Relaxed structures from a DFT study of these cases:
- bulk tetragonal (P4mm) KNbO3; stress-free
- bulk fcc Au; stress-free
- a shorted capacitor of tetragonal (P4mm) KNbO3 (001) between Au(001) electrodes; 17 cation planes thick, ending in KO, fcc Au strained to fit the film, abrupt single-domain model

They can include metastable forms, forms that only their symmetry keeps from distorting, and reference structures, such as a clean host or a free molecule. Many lattices were held, and may come from another functional. Learned potentials proposed many of the starting structures, and made any amorphous part.

A periodic stack of film and electrode (10 Au, 9 K, 8 Nb and 25 O atoms), relaxed in r2SCAN+rVV10 with its third lattice vector free:
52
Lattice="3.9696 0 0 0 3.9696 0 0 0 46.1128" pbc="T T T"
K 0 0 0.018
O 1.985 0 1.786
O 0 1.985 1.786
Nb 1.985 1.985 1.872
O 1.985 1.985 3.755
K 0 0 3.854
O 1.985 0 5.783
O 0 1.985 5.783
Nb 1.985 1.985 5.914
O 1.985 1.985 7.79
K 0 0 7.872
O 1.985 0 9.816
O 0 1.985 9.816
Nb 1.985 1.985 9.95
O 1.985 1.985 11.826
K 0 0 11.907
O 1.985 0 13.852
O 0 1.985 13.852
Nb 1.985 1.985 13.987
K 0 0 15.944
O 1.985 1.985 15.863
O 1.985 0 17.89
O 0 1.985 17.89
Nb 1.985 1.985 18.025
O 1.985 1.985 19.901
K 0 0 19.982
O 1.985 0 21.929
O 0 1.985 21.929
Nb 1.985 1.985 22.064
O 1.985 1.985 23.941
K 0 0 24.021
O 1.985 0 25.97
O 0 1.985 25.97
Nb 1.985 1.985 26.105
O 1.985 1.985 27.982
K 0 0 28.053
O 1.985 0 30.017
O 0 1.985 30.017
Nb 1.985 1.985 30.163
K 0 0 31.951
O 1.985 1.985 32.028
Au 1.985 1.985 34.542
Au 0 0 34.918
Au 1.985 0 36.926
Au 0 1.985 36.926
Au 0 0 39.084
Au 1.985 1.985 39.078
Au 1.985 0 41.242
Au 0 1.985 41.242
Au 0 0 43.195
Au 1.985 1.985 43.803
O 1.985 1.985 45.862
